Relaxed surfaces of Cu2TiGa (Fm-3m)

Miller indices refer to the conventional cell with roughly a = 6.0 Å. A slab's termination, or an adsorbate's site, needn't be the most stable one. Unless it was free, the lattice is the bulk crystal's, which may come from another functional.

A (110) slab (10 Cu, 5 Ga and 5 Ti atoms), relaxed in r2SCAN:
20
Lattice="4.2162 0 0 0 5.9626 0 0 0 23.1324" pbc="T T F"
Cu 2.108 1.45 7.325
Ga 0 2.981 7.321
Cu 2.108 4.512 7.325
Ti 0 0 7.395
Ti 2.108 2.981 9.428
Ga 2.108 0 9.461
Cu 0 1.496 9.468
Cu 0 4.466 9.468
Ti 0 0 11.566
Cu 2.108 1.513 11.566
Ga 0 2.981 11.566
Cu 2.108 4.45 11.566
Ga 2.108 0 13.671
Cu 0 1.496 13.664
Ti 2.108 2.981 13.704
Cu 0 4.466 13.664
Ti 0 0 15.738
Cu 2.108 1.45 15.807
Ga 0 2.981 15.811
Cu 2.108 4.512 15.807

A (110) slab with CO added as an adsorbate (1 C, 20 Cu, 10 Ga, 1 O and 10 Ti atoms), relaxed in r2SCAN with the first 24 atoms held:
42
Lattice="4.2162 5.9626 0 -4.2162 5.9626 0 0 0 23.1324" pbc="T T F"
Ti 0 0 6.145
Ga 0 2.981 6.071
Cu -2.108 4.512 6.075
Cu 2.108 4.512 6.075
Ti 0 5.963 6.145
Cu -2.108 7.413 6.075
Cu 2.108 7.413 6.075
Ga 0 8.944 6.071
Cu 0 1.496 8.218
Ti -2.108 2.981 8.178
Ti 2.108 2.981 8.178
Cu 0 4.466 8.218
Ga -2.108 5.963 8.211
Ga 2.108 5.963 8.211
Cu 0 7.459 8.218
Cu 0 10.429 8.218
Ti 0 0 10.316
Ga 0 2.981 10.316
Cu -2.108 4.45 10.316
Cu 2.108 4.45 10.316
Ti 0 5.963 10.316
Cu -2.108 7.475 10.316
Cu 2.108 7.475 10.316
Ga 0 8.944 10.316
Cu -0.018 1.452 12.401
Ti -2.097 2.991 12.428
Ga -2.103 5.98 12.375
Ga 2.112 5.971 12.397
Cu 0.038 7.428 12.382
Cu 0.029 4.539 12.467
Ti -2.093 8.884 12.546
Cu -0.007 10.531 12.504
Ga 0.089 8.953 14.448
Ga -0.009 3.004 14.458
Cu -2.049 4.309 14.52
Cu 2.095 4.696 14.513
Cu 2.109 7.365 14.524
Ti -0.339 6.167 14.628
Ti -3.946 6.159 14.731
Cu -2.045 8.112 15.071
C -2.014 6.113 15.713
O -3.078 6.01 16.463

A (110) slab (20 Cu, 10 Ga and 10 Ti atoms), relaxed in r2SCAN with the first 24 atoms held:
40
Lattice="4.2162 5.9626 0 -4.2162 5.9626 0 0 0 23.1324" pbc="T T F"
Ti 0 0 6.145
Ga 0 2.981 6.071
Cu -2.108 4.512 6.075
Cu 2.108 4.512 6.075
Ti 0 5.963 6.145
Cu -2.108 7.413 6.075
Cu 2.108 7.413 6.075
Ga 0 8.944 6.071
Cu 0 1.496 8.218
Ti -2.108 2.981 8.178
Ti 2.108 2.981 8.178
Cu 0 4.466 8.218
Ga -2.108 5.963 8.211
Ga 2.108 5.963 8.211
Cu 0 7.459 8.218
Cu 0 10.429 8.218
Ti 0 0 10.316
Ga 0 2.981 10.316
Cu -2.108 4.45 10.316
Cu 2.108 4.45 10.316
Ti 0 5.963 10.316
Cu -2.108 7.475 10.316
Cu 2.108 7.475 10.316
Ga 0 8.944 10.316
Cu 0.001 1.499 12.416
Ti -2.108 2.981 12.447
Ti 2.109 2.981 12.447
Cu 0 4.465 12.424
Ga -2.107 5.964 12.418
Ga 2.109 5.965 12.42
Cu 0 7.462 12.417
Cu 0.001 10.427 12.425
Ti -0.001 0.006 14.491
Cu -2.108 4.518 14.545
Cu 2.11 4.512 14.548
Ti 0.002 5.967 14.492
Ga 0.001 2.979 14.572
Cu -2.107 7.411 14.554
Cu 2.109 7.419 14.558
Ga 0.001 8.941 14.573
